Relaxed structures: Cu3Sn with Zn on 6 of 30 Cu sites and In on 5 of 10 Sn sites

The cell and atoms relaxed within their starting symmetry. The learned potential PET-MAD chose the sites of any additives.

The crystal (Cu24In5Sn5Zn6), relaxed in r2SCAN:
{"group": "Pm", "cell": {"a": 5.6, "b": 4.256, "c": 24.404, "beta": 96.4}, "sites": [["Cu", "1a", 0.078, 0, 0.6317], ["Cu", "1a", 0.1583, 0, 0.8286], ["Cu", "1a", 0.254, 0, 0.0292], ["Cu", "1a", 0.3545, 0, 0.2349], ["Cu", "1a", 0.4512, 0, 0.4327], ["Cu", "1a", 0.5508, 0, 0.6316], ["Cu", "1a", 0.6611, 0, 0.8274], ["Cu", "1a", 0.8669, 0, 0.738], ["Cu", "1a", 0.8882, 0, 0.2344], ["Cu", "1a", 0.9707, 0, 0.9344], ["Cu", "1a", 0.9821, 0, 0.4328], ["Cu", "1b", 0.0281, 0.5, 0.0635], ["Cu", "1b", 0.0333, 0.5, 0.5682], ["Cu", "1b", 0.1117, 0.5, 0.7638], ["Cu", "1b", 0.1335, 0.5, 0.2621], ["Cu", "1b", 0.2301, 0.5, 0.4606], ["Cu", "1b", 0.328, 0.5, 0.6593], ["Cu", "1b", 0.3405, 0.5, 0.1721], ["Cu", "1b", 0.4359, 0.5, 0.3701], ["Cu", "1b", 0.5339, 0.5, 0.5683], ["Cu", "1b", 0.6444, 0.5, 0.7634], ["Cu", "1b", 0.7452, 0.5, 0.9686], ["Cu", "1b", 0.8414, 0.5, 0.1706], ["Cu", "1b", 0.9364, 0.5, 0.3699], ["In", "1a", 0.4646, 0, 0.9268], ["In", "1b", 0.534, 0.5, 0.0709], ["In", "1b", 0.6387, 0.5, 0.2692], ["In", "1b", 0.7335, 0.5, 0.4672], ["In", "1b", 0.9245, 0.5, 0.8649], ["Sn", "1a", 0.0757, 0, 0.1337], ["Sn", "1a", 0.168, 0, 0.3329], ["Sn", "1a", 0.2656, 0, 0.5313], ["Sn", "1a", 0.3619, 0, 0.7311], ["Sn", "1b", 0.8307, 0.5, 0.6649], ["Zn", "1a", 0.5815, 0, 0.1521], ["Zn", "1a", 0.6758, 0, 0.3487], ["Zn", "1a", 0.7727, 0, 0.5455], ["Zn", "1a", 0.7914, 0, 0.0257], ["Zn", "1b", 0.2044, 0.5, 0.9716], ["Zn", "1b", 0.4189, 0.5, 0.8473]]}
